Relaxed structures: P63/mmc Ti2AlC(0001) on Pm-3m LaMg(111)

13 cells of Ti2AlC(0001) on 4 of LaMg(111), with [2-750] along [10-1]; the film is strained by +1.9% and +1.9% in the plane and −0.9% along its normal. The learned potential PET-MAD placed the film on the substrate, for up to three pairs of terminations. DFT then relaxed up to 6 Å on each side of the interface, with the rest of the substrate held and the rest of the film rigid, and the same atoms of each slab alone.

The interface (26 Al, 26 C, 24 La, 24 Mg and 52 Ti atoms), relaxed in r2SCAN+rVV10:
152
Lattice="11.2103 0 0 -5.6052 9.7084 0 0 0 38.4" pbc="T T F"
Mg 0.003 3.224 6.641
Mg 5.608 3.224 6.641
Mg -2.8 8.079 6.641
Mg 2.806 8.079 6.641
La 2.803 1.605 7.561
La 8.408 1.605 7.561
La 0.001 6.459 7.561
La 5.606 6.459 7.561
Mg 2.802 4.842 8.451
Mg 8.408 4.842 8.451
Mg 0 9.697 8.451
Mg 5.605 9.697 8.451
La -0.004 3.232 9.789
La 5.601 3.232 9.789
La -2.806 8.086 9.789
La 2.799 8.086 9.789
Mg 2.803 1.615 10.923
Mg 8.408 1.615 10.923
Mg 0 6.469 10.923
Mg 5.605 6.469 10.923
La 0 0 12.025
La 5.605 0 12.025
La -2.803 4.854 12.025
La 2.803 4.854 12.025
Mg 0 3.236 13.169
Mg 5.605 3.236 13.169
Mg -2.803 8.09 13.169
Mg 2.803 8.09 13.169
La 2.841 1.602 14.468
La 8.398 1.66 14.467
La -0.015 6.466 14.484
La 5.565 6.46 14.463
Mg -0.008 0.017 15.15
Mg 8.304 4.945 15.247
Mg 5.719 0.018 15.258
Mg 2.757 4.742 15.255
La -0.215 3.169 16.767
La 2.98 7.97 16.76
La -2.82 8.302 16.756
La 5.588 3.242 16.913
Mg -0.024 6.524 17.93
Mg 8.143 1.413 18.007
Mg 2.688 1.949 17.995
Mg 5.874 6.379 18.029
La 11.166 0.006 18.316
La -2.501 4.789 18.322
La 2.688 5.185 18.327
La -0.286 9.532 18.329
Ti 0.794 3.027 20.621
Ti -3.535 7.518 20.622
Ti 2.518 9.021 20.62
Ti 2.91 0.775 20.671
Ti 5.999 1.564 20.66
Ti 9.021 2.28 20.669
Ti 3.809 3.743 20.66
Ti 6.8 4.553 20.656
Ti -1.338 5.265 20.665
Ti 1.645 6.058 20.66
Ti 4.667 6.818 20.666
Ti -0.534 8.247 20.662
Ti 11.139 0.055 20.805
C 3.385 5.527 21.75
C 4.667 0.311 21.755
C 7.699 1.048 21.766
C -0.496 1.824 21.805
C 2.51 2.534 21.768
C 5.536 3.289 21.752
C 8.546 4.029 21.761
C 0.374 4.77 21.759
C 6.39 6.284 21.765
C -1.816 7.015 21.76
C 1.223 7.787 21.755
C 4.21 8.509 21.805
C -3.932 9.241 21.806
Ti 9.397 0.553 22.936
Ti 1.231 1.311 22.939
Ti 4.242 2.033 22.907
Ti 7.265 2.8 22.906
Ti -0.931 3.55 22.916
Ti 2.086 4.279 22.904
Ti 5.089 5.034 22.904
Ti -3.096 5.78 22.907
Ti -0.074 6.525 22.898
Ti 2.933 7.267 22.91
Ti 5.969 8.002 22.938
Ti -2.22 8.756 22.915
Ti 0.794 9.515 22.905
Al 11.134 0.05 25.165
Al 2.942 0.796 25.165
Al 5.96 1.543 25.165
Al 8.978 2.29 25.165
Al 0.786 3.037 25.165
Al 3.804 3.784 25.165
Al 6.823 4.53 25.165
Al -1.37 5.277 25.165
Al 1.649 6.024 25.165
Al 4.667 6.771 25.165
Al -3.525 7.518 25.165
Al -0.507 8.264 25.165
Al 2.511 9.011 25.165
Ti 9.409 0.545 27.392
Ti 1.217 1.292 27.392
Ti 4.235 2.039 27.392
Ti 7.253 2.786 27.392
Ti -0.939 3.533 27.392
Ti 2.079 4.279 27.392
Ti 5.098 5.026 27.392
Ti -3.095 5.773 27.392
Ti -0.076 6.52 27.392
Ti 2.942 7.267 27.392
Ti 5.96 8.013 27.392
Ti -2.232 8.76 27.392
Ti 0.786 9.507 27.392
C 4.667 0.296 28.525
C 7.685 1.043 28.525
C -0.507 1.79 28.525
C 2.511 2.537 28.525
C 5.529 3.284 28.525
C 8.547 4.03 28.525
C 0.355 4.777 28.525
C 3.373 5.524 28.525
C 6.391 6.271 28.525
C -1.801 7.018 28.525
C 1.217 7.765 28.525
C 4.235 8.511 28.525
C -3.957 9.258 28.525
Ti 11.134 0.048 29.673
Ti 2.941 0.794 29.673
Ti 5.96 1.541 29.673
Ti 8.978 2.288 29.673
Ti 0.786 3.035 29.673
Ti 3.804 3.782 29.673
Ti 6.822 4.528 29.673
Ti -1.37 5.275 29.673
Ti 1.648 6.022 29.673
Ti 4.666 6.769 29.673
Ti -3.526 7.516 29.673
Ti -0.508 8.262 29.673
Ti 2.51 9.009 29.673
Al 9.416 0.545 31.884
Al 1.223 1.292 31.884
Al 4.242 2.038 31.884
Al 7.26 2.785 31.884
Al -0.932 3.532 31.884
Al 2.086 4.279 31.884
Al 5.104 5.026 31.884
Al -3.088 5.772 31.884
Al -0.07 6.519 31.884
Al 2.948 7.266 31.884
Al 5.966 8.013 31.884
Al -2.226 8.76 31.884
Al 0.792 9.507 31.884

The strained slab of P63/mmc Ti2AlC(0001) alone (26 Al, 26 C and 52 Ti atoms), relaxed in r2SCAN+rVV10:
104
Lattice="11.2103 0 0 -5.6052 9.7084 0 0 0 25.6" pbc="T T F"
Ti 11.108 0.068 7.184
Ti 2.916 0.815 7.184
Ti 5.934 1.562 7.184
Ti 8.952 2.308 7.184
Ti 0.76 3.055 7.184
Ti 3.778 3.802 7.184
Ti 6.796 4.549 7.184
Ti -1.396 5.296 7.184
Ti 1.622 6.043 7.184
Ti 4.64 6.789 7.184
Ti -3.552 7.536 7.184
Ti -0.534 8.283 7.184
Ti 2.485 9.03 7.184
C 4.643 0.317 8.267
C 7.661 1.063 8.267
C -0.531 1.81 8.267
C 2.487 2.557 8.267
C 5.506 3.304 8.267
C 8.524 4.051 8.267
C 0.332 4.797 8.267
C 3.35 5.544 8.267
C 6.368 6.291 8.267
C -1.824 7.038 8.267
C 1.194 7.785 8.267
C 4.212 8.531 8.267
C -3.98 9.278 8.267
Ti 9.385 0.564 9.435
Ti 1.193 1.311 9.435
Ti 4.211 2.058 9.435
Ti 7.229 2.804 9.435
Ti -0.963 3.551 9.435
Ti 2.055 4.298 9.435
Ti 5.073 5.045 9.435
Ti -3.119 5.792 9.435
Ti -0.101 6.538 9.435
Ti 2.917 7.285 9.435
Ti 5.936 8.032 9.435
Ti -2.257 8.779 9.435
Ti 0.762 9.526 9.435
Al 11.109 0.063 11.681
Al 2.917 0.81 11.681
Al 5.935 1.556 11.681
Al 8.953 2.303 11.681
Al 0.761 3.05 11.681
Al 3.779 3.797 11.681
Al 6.797 4.544 11.681
Al -1.395 5.29 11.681
Al 1.623 6.037 11.681
Al 4.642 6.784 11.681
Al -3.551 7.531 11.681
Al -0.532 8.278 11.681
Al 2.486 9.024 11.681
Ti 9.384 0.558 13.908
Ti 1.192 1.305 13.908
Ti 4.21 2.052 13.908
Ti 7.228 2.799 13.908
Ti -0.964 3.546 13.908
Ti 2.054 4.292 13.908
Ti 5.072 5.039 13.908
Ti -3.12 5.786 13.908
Ti -0.102 6.533 13.908
Ti 2.917 7.28 13.908
Ti 5.935 8.027 13.908
Ti -2.257 8.773 13.908
Ti 0.761 9.52 13.908
C 4.641 0.31 15.041
C 7.66 1.056 15.041
C -0.533 1.803 15.041
C 2.486 2.55 15.041
C 5.504 3.297 15.041
C 8.522 4.044 15.041
C 0.33 4.79 15.041
C 3.348 5.537 15.041
C 6.366 6.284 15.041
C -1.826 7.031 15.041
C 1.192 7.778 15.041
C 4.21 8.524 15.041
C -3.982 9.271 15.041
Ti 11.108 0.061 16.189
Ti 2.916 0.807 16.189
Ti 5.934 1.554 16.189
Ti 8.953 2.301 16.189
Ti 0.76 3.048 16.189
Ti 3.779 3.795 16.189
Ti 6.797 4.541 16.189
Ti -1.395 5.288 16.189
Ti 1.623 6.035 16.189
Ti 4.641 6.782 16.189
Ti -3.551 7.529 16.189
Ti -0.533 8.275 16.189
Ti 2.485 9.022 16.189
Al 9.39 0.558 18.401
Al 1.198 1.305 18.401
Al 4.216 2.052 18.401
Al 7.235 2.798 18.401
Al -0.958 3.545 18.401
Al 2.061 4.292 18.401
Al 5.079 5.039 18.401
Al -3.113 5.786 18.401
Al -0.095 6.532 18.401
Al 2.923 7.279 18.401
Al 5.941 8.026 18.401
Al -2.251 8.773 18.401
Al 0.767 9.52 18.401

The interface (26 Al, 26 C, 24 La, 24 Mg and 52 Ti atoms), relaxed in r2SCAN+rVV10:
152
Lattice="11.2103 0 0 -5.6052 9.7084 0 0 0 40.32" pbc="T T F"
La 2.801 4.837 7.452
La 8.406 4.837 7.452
La -0.001 9.691 7.452
La 5.604 9.691 7.452
Mg -0.002 3.224 8.56
Mg 5.604 3.224 8.56
Mg -2.804 8.078 8.56
Mg 2.801 8.078 8.56
La 2.801 1.611 9.554
La 8.407 1.611 9.554
La -0.001 6.465 9.554
La 5.604 6.465 9.554
Mg 2.802 4.85 10.708
Mg 8.407 4.85 10.708
Mg 0 9.704 10.708
Mg 5.605 9.704 10.708
La -0.002 3.235 11.923
La 5.603 3.235 11.923
La -2.805 8.089 11.923
La 2.801 8.089 11.923
Mg 2.803 1.618 13.019
Mg 8.408 1.618 13.019
Mg 0 6.472 13.019
Mg 5.605 6.472 13.019
La 0 0 14.163
La 5.605 0 14.163
La -2.803 4.854 14.163
La 2.803 4.854 14.163
Mg 5.482 3.282 15.271
Mg -2.768 7.958 15.282
Mg 2.895 8.205 15.286
Mg 0.017 3.22 15.354
La 5.588 6.481 16.18
La 2.883 1.408 16.31
La 8.187 1.725 16.328
La 0.187 6.598 16.32
Mg 10.876 0.007 17.587
Mg 2.984 4.581 17.587
Mg -2.678 5.218 17.623
Mg 5.632 0.013 18.71
La 6.074 3.288 18.735
La 2.646 7.678 18.736
La -3.064 8.526 18.732
La -0.023 3.28 18.784
Mg 8.691 1.131 19.495
Mg 3.088 2.155 19.488
Mg -0.569 6.534 19.493
Mg 5.657 6.497 19.482
Ti 10.366 0.306 21.818
Ti 5.195 1.814 21.81
Ti 3.049 4.031 21.819
Ti -2.127 5.539 21.823
Ti -1.281 8.505 21.814
Ti 1.764 9.256 21.812
Ti 2.166 1.037 21.881
Ti 8.212 2.564 21.874
Ti 0.024 3.292 21.874
Ti 6.059 4.763 21.881
Ti 0.906 6.272 21.872
Ti 3.891 7.039 21.876
Ti -4.268 7.778 21.882
C 3.911 0.551 22.934
C 6.924 1.297 22.933
C 7.79 4.295 22.949
C 2.62 5.772 22.947
C 0.456 8.021 22.936
C 9.942 2.042 22.961
C 1.754 2.795 22.963
C 4.762 3.532 22.956
C -0.407 5.035 22.963
C 5.632 6.526 22.962
C -2.552 7.272 22.958
C 3.473 8.776 22.955
C -4.727 9.514 22.95
Ti 5.631 0.054 24.069
Ti 8.645 0.797 24.094
Ti 0.45 1.544 24.107
Ti 3.48 2.292 24.096
Ti 6.488 3.032 24.105
Ti -1.699 3.794 24.106
Ti 1.326 4.532 24.104
Ti 4.336 5.275 24.103
Ti 7.362 6.03 24.105
Ti -0.835 6.779 24.097
Ti 2.179 7.529 24.105
Ti 5.193 8.273 24.103
Ti -2.983 9.015 24.108
Al 10.371 0.3 26.353
Al 2.178 1.046 26.353
Al 5.197 1.793 26.353
Al 8.215 2.54 26.353
Al 0.023 3.287 26.353
Al 3.041 4.034 26.353
Al 6.059 4.78 26.353
Al -2.133 5.527 26.353
Al 0.885 6.274 26.353
Al 3.903 7.021 26.353
Al -4.289 7.768 26.353
Al -1.271 8.514 26.353
Al 1.747 9.261 26.353
Ti 5.627 0.049 28.58
Ti 8.646 0.795 28.58
Ti 0.453 1.542 28.58
Ti 3.472 2.289 28.58
Ti 6.49 3.036 28.58
Ti -1.702 3.783 28.58
Ti 1.316 4.529 28.58
Ti 4.334 5.276 28.58
Ti 7.352 6.023 28.58
Ti -0.84 6.77 28.58
Ti 2.178 7.516 28.58
Ti 5.196 8.263 28.58
Ti -2.996 9.01 28.58
C 3.903 0.546 29.714
C 6.921 1.293 29.714
C 9.939 2.04 29.714
C 1.747 2.787 29.714
C 4.765 3.534 29.714
C 7.783 4.28 29.714
C -0.409 5.027 29.714
C 2.609 5.774 29.714
C 5.628 6.521 29.714
C -2.565 7.268 29.714
C 0.454 8.014 29.714
C 3.472 8.761 29.714
C -4.72 9.508 29.714
Ti 10.37 0.297 30.861
Ti 2.178 1.044 30.861
Ti 5.196 1.791 30.861
Ti 8.214 2.538 30.861
Ti 0.022 3.285 30.861
Ti 3.04 4.031 30.861
Ti 6.058 4.778 30.861
Ti -2.134 5.525 30.861
Ti 0.884 6.272 30.861
Ti 3.903 7.019 30.861
Ti -4.29 7.766 30.861
Ti -1.271 8.512 30.861
Ti 1.747 9.259 30.861
Al 5.634 0.048 33.073
Al 8.652 0.795 33.073
Al 0.46 1.542 33.073
Al 3.478 2.288 33.073
Al 6.496 3.035 33.073
Al -1.696 3.782 33.073
Al 1.322 4.529 33.073
Al 4.34 5.276 33.073
Al 7.359 6.022 33.073
Al -0.834 6.769 33.073
Al 2.185 7.516 33.073
Al 5.203 8.263 33.073
Al -2.989 9.01 33.073

The interface (26 Al, 26 C, 24 La, 24 Mg and 52 Ti atoms), relaxed in r2SCAN+rVV10:
152
Lattice="11.2103 0 0 -5.6052 9.7084 0 0 0 38.4" pbc="T T F"
Mg 0.003 3.224 6.804
Mg 5.608 3.224 6.804
Mg -2.8 8.079 6.804
Mg 2.806 8.079 6.804
La 2.803 1.605 7.724
La 8.408 1.605 7.724
La 0.001 6.459 7.724
La 5.606 6.459 7.724
Mg 2.802 4.842 8.615
Mg 8.408 4.842 8.615
Mg 0 9.697 8.615
Mg 5.605 9.697 8.615
La -0.004 3.232 9.952
La 5.601 3.232 9.952
La -2.806 8.086 9.952
La 2.799 8.086 9.952
Mg 2.803 1.615 11.087
Mg 8.408 1.615 11.087
Mg 0 6.469 11.087
Mg 5.605 6.469 11.087
La 0 0 12.189
La 5.605 0 12.189
La -2.803 4.854 12.189
La 2.803 4.854 12.189
Mg 0 3.236 13.333
Mg 5.605 3.236 13.333
Mg -2.803 8.09 13.333
Mg 2.803 8.09 13.333
La 8.455 1.63 14.539
La 2.778 1.666 14.523
La -0.017 6.426 14.502
La 5.603 6.493 14.598
Mg -0.005 9.685 15.198
Mg 8.355 4.817 15.548
Mg 0.079 0.045 15.595
Mg 2.759 4.948 15.56
La -0.012 3.309 16.985
La 5.504 3.268 17.026
La -2.803 8.039 17.031
La 2.898 8.19 17.002
Mg 2.595 1.514 17.845
Mg 0.197 6.528 17.784
Mg 8.357 1.866 17.878
Mg 5.594 6.51 17.946
La 5.564 0.146 18.13
La 2.987 4.72 18.895
La -2.758 5.171 18.863
La 5.343 9.692 18.964
Al 0.245 4.909 20.034
Al 1.131 2.355 20.106
Al -1.55 2.84 20.227
Al 6.754 2.559 20.302
Al 1.634 7.443 20.256
Al -2.836 9.512 20.313
Al 3.975 2.19 20.449
Al 5.648 4.894 20.448
Al -1.093 7.3 20.398
Al 8.304 0.337 20.464
Al 4.226 7.233 20.45
Al 6.971 7.339 20.451
Al 0.031 9.707 20.866
Ti 7.761 4.137 22.618
Ti -0.445 4.946 22.635
Ti 2.625 5.733 22.609
Ti -4.664 9.384 22.641
Ti 9.934 1.871 22.676
Ti 1.843 2.67 22.666
Ti 4.845 3.405 22.719
Ti 5.644 6.426 22.741
Ti -2.553 7.239 22.716
Ti 3.419 8.642 22.72
Ti 3.938 0.456 22.8
Ti 6.922 1.186 22.808
Ti 0.446 7.945 22.783
C 0.045 3.177 23.738
C 3.071 3.959 23.747
C -2.147 5.424 23.733
C 10.396 0.166 23.767
C 2.183 0.951 23.826
C 8.248 2.443 23.823
C 6.092 4.676 23.84
C 0.889 6.154 23.781
C 3.9 6.912 23.832
C -4.278 7.682 23.844
C 5.217 1.702 23.924
C -1.267 8.418 23.91
C 1.753 9.154 23.916
Ti 0.464 1.446 24.916
Ti -1.677 3.689 24.905
Ti 1.33 4.429 24.89
Ti 4.34 5.172 24.938
Ti 7.383 5.916 24.938
Ti 5.205 8.171 24.946
Ti 8.683 0.696 24.976
Ti 3.473 2.218 24.974
Ti 6.53 2.957 24.988
Ti -0.839 6.642 24.952
Ti 2.182 7.384 24.972
Ti -3.005 8.924 24.986
Ti 0.031 9.658 25.039
Al 3.92 0.447 27.219
Al 6.938 1.194 27.219
Al 9.956 1.94 27.219
Al 1.764 2.687 27.219
Al 4.782 3.434 27.219
Al 7.8 4.181 27.219
Al -0.392 4.928 27.219
Al 2.626 5.674 27.219
Al 5.645 6.421 27.219
Al -2.548 7.168 27.219
Al 0.471 7.915 27.219
Al 3.489 8.662 27.219
Al -4.703 9.409 27.219
Ti 8.662 0.695 29.456
Ti 0.47 1.442 29.456
Ti 3.488 2.189 29.456
Ti 6.506 2.935 29.456
Ti -1.686 3.682 29.456
Ti 1.332 4.429 29.456
Ti 4.351 5.176 29.456
Ti 7.369 5.923 29.456
Ti -0.823 6.669 29.456
Ti 2.195 7.416 29.456
Ti 5.213 8.163 29.456
Ti -2.979 8.91 29.456
Ti 0.039 9.657 29.456
C 10.387 0.198 30.596
C 2.195 0.945 30.596
C 5.213 1.691 30.596
C 8.231 2.438 30.596
C 0.039 3.185 30.596
C 3.057 3.932 30.596
C 6.075 4.678 30.596
C -2.117 5.425 30.596
C 0.901 6.172 30.596
C 3.92 6.919 30.596
C -4.273 7.666 30.596
C -1.254 8.412 30.596
C 1.764 9.159 30.596
Ti 3.918 0.447 31.706
Ti 6.936 1.194 31.706
Ti 9.954 1.941 31.706
Ti 1.762 2.687 31.706
Ti 4.78 3.434 31.706
Ti 7.799 4.181 31.706
Ti -0.394 4.928 31.706
Ti 2.624 5.675 31.706
Ti 5.643 6.421 31.706
Ti -2.549 7.168 31.706
Ti 0.469 7.915 31.706
Ti 3.487 8.662 31.706
Ti -4.705 9.409 31.706

The strained slab of P63/mmc Ti2AlC(0001) alone (26 Al, 26 C and 52 Ti atoms), relaxed in r2SCAN+rVV10:
104
Lattice="11.2103 0 0 -5.6052 9.7084 0 0 0 25.6" pbc="T T F"
Al 8.664 0.715 7.171
Al 0.472 1.462 7.171
Al 3.49 2.209 7.171
Al 6.508 2.956 7.171
Al -1.684 3.703 7.171
Al 1.335 4.449 7.171
Al 4.353 5.196 7.171
Al 7.371 5.943 7.171
Al -0.821 6.69 7.171
Al 2.197 7.437 7.171
Al 5.215 8.183 7.171
Al -2.977 8.93 7.171
Al 0.041 9.677 7.171
Ti 3.919 0.466 9.374
Ti 6.938 1.213 9.374
Ti 9.956 1.96 9.374
Ti 1.764 2.707 9.374
Ti 4.782 3.454 9.374
Ti 7.8 4.2 9.374
Ti -0.392 4.947 9.374
Ti 2.626 5.694 9.374
Ti 5.644 6.441 9.374
Ti -2.548 7.188 9.374
Ti 0.47 7.934 9.374
Ti 3.488 8.681 9.374
Ti -4.704 9.428 9.374
C 10.387 0.218 10.525
C 2.194 0.965 10.525
C 5.213 1.711 10.525
C 8.231 2.458 10.525
C 0.039 3.205 10.525
C 3.057 3.952 10.525
C 6.075 4.699 10.525
C -2.117 5.445 10.525
C 0.901 6.192 10.525
C 3.919 6.939 10.525
C -4.273 7.686 10.525
C -1.255 8.432 10.525
C 1.763 9.179 10.525
Ti 8.663 0.716 11.645
Ti 0.47 1.463 11.645
Ti 3.489 2.21 11.645
Ti 6.507 2.957 11.645
Ti -1.685 3.703 11.645
Ti 1.333 4.45 11.645
Ti 4.351 5.197 11.645
Ti 7.369 5.944 11.645
Ti -0.823 6.691 11.645
Ti 2.195 7.437 11.645
Ti 5.213 8.184 11.645
Ti -2.979 8.931 11.645
Ti 0.039 9.678 11.645
Al 3.921 0.466 13.915
Al 6.94 1.212 13.915
Al 9.958 1.959 13.915
Al 1.766 2.706 13.915
Al 4.784 3.453 13.915
Al 7.802 4.2 13.915
Al -0.39 4.946 13.915
Al 2.628 5.693 13.915
Al 5.646 6.44 13.915
Al -2.546 7.187 13.915
Al 0.472 7.934 13.915
Al 3.49 8.681 13.915
Al -4.702 9.427 13.915
Ti 8.664 0.714 16.152
Ti 0.472 1.461 16.152
Ti 3.49 2.207 16.152
Ti 6.508 2.954 16.152
Ti -1.684 3.701 16.152
Ti 1.334 4.448 16.152
Ti 4.352 5.195 16.152
Ti 7.37 5.941 16.152
Ti -0.822 6.688 16.152
Ti 2.196 7.435 16.152
Ti 5.214 8.182 16.152
Ti -2.978 8.929 16.152
Ti 0.04 9.675 16.152
C 10.389 0.217 17.291
C 2.196 0.963 17.291
C 5.215 1.71 17.291
C 8.233 2.457 17.291
C 0.041 3.204 17.291
C 3.059 3.95 17.291
C 6.077 4.697 17.291
C -2.115 5.444 17.291
C 0.903 6.191 17.291
C 3.921 6.938 17.291
C -4.271 7.685 17.291
C -1.253 8.431 17.291
C 1.765 9.178 17.291
Ti 3.92 0.466 18.402
Ti 6.938 1.213 18.402
Ti 9.956 1.959 18.402
Ti 1.764 2.706 18.402
Ti 4.782 3.453 18.402
Ti 7.8 4.2 18.402
Ti -0.392 4.947 18.402
Ti 2.626 5.693 18.402
Ti 5.644 6.44 18.402
Ti -2.548 7.187 18.402
Ti 0.47 7.934 18.402
Ti 3.488 8.681 18.402
Ti -4.704 9.428 18.402
